Relaxed structures: Zr2Ti3Ir

In Zr2Ti3Ir, every Ti atom was replaced by V, Hf or Ta. Each began in the structure of Zr2Ti3Ir, and the atoms and the lattice relaxed within its symmetry.

Zr2Ti3Ir (R-3m), relaxed in MS-PBEl (VASP):
{"group": "R-3m", "cell": {"a": 5.584, "c": 12.226}, "sites": [["Ir", "3a", 0, 0, 0], ["Ti", "9d", 0, 0.5, 0.5], ["Zr", "6c", 0, 0, 0.3755]]}

Zr2V3Ir (R-3m), relaxed in MS-PBEl (VASP):
{"group": "R-3m", "cell": {"a": 5.179, "c": 12.76}, "sites": [["Ir", "3a", 0, 0, 0], ["V", "9d", 0, 0.5, 0.5], ["Zr", "6c", 0, 0, 0.3745]]}

Zr2Hf3Ir (R-3m), relaxed in PBEsol (our DFT code):
{"group": "R-3m", "cell": {"a": 5.887, "c": 12.384}, "sites": [["Hf", "9d", 0, 0.5, 0.5], ["Ir", "3a", 0, 0, 0], ["Zr", "6c", 0, 0, 0.3779]]}

Zr2Hf3Ir (R-3m), relaxed in MS-PBEl (VASP):
{"group": "R-3m", "cell": {"a": 5.916, "c": 12.435}, "sites": [["Hf", "9d", 0, 0.5, 0.5], ["Ir", "3a", 0, 0, 0], ["Zr", "6c", 0, 0, 0.3779]]}

Zr2Ta3Ir (R-3m), relaxed in PBEsol (our DFT code):
{"group": "R-3m", "cell": {"a": 5.504, "c": 12.975}, "sites": [["Ir", "3a", 0, 0, 0], ["Ta", "9d", 0, 0.5, 0.5], ["Zr", "6c", 0, 0, 0.3743]]}

Zr2Ta3Ir (R-3m), relaxed in MS-PBEl (VASP):
{"group": "R-3m", "cell": {"a": 5.517, "c": 13.047}, "sites": [["Ir", "3a", 0, 0, 0], ["Ta", "9d", 0, 0.5, 0.5], ["Zr", "6c", 0, 0, 0.3743]]}

Zr2Hf3Ir (R-3m), held on the lattice of Zr2Ti3Ir, relaxed in r2SCAN (our DFT code):
{"group": "R-3m", "cell": {"a": 5.593, "c": 12.173}, "sites": [["Hf", "9d", 0, 0.5, 0.5], ["Ir", "3a", 0, 0, 0], ["Zr", "6c", 0, 0, 0.3767]]}

Zr2Hf3Ir (R-3m), held on the lattice of Zr2Ti3Ir, relaxed in PBEsol (our DFT code):
{"group": "R-3m", "cell": {"a": 5.517, "c": 12.125}, "sites": [["Hf", "9d", 0, 0.5, 0.5], ["Ir", "3a", 0, 0, 0], ["Zr", "6c", 0, 0, 0.3762]]}

Zr2Hf3Ir (R-3m), held on the lattice of Zr2Ti3Ir, relaxed in MS-PBEl (VASP):
{"group": "R-3m", "cell": {"a": 5.584, "c": 12.226}, "sites": [["Hf", "9d", 0, 0.5, 0.5], ["Ir", "3a", 0, 0, 0], ["Zr", "6c", 0, 0, 0.3762]]}
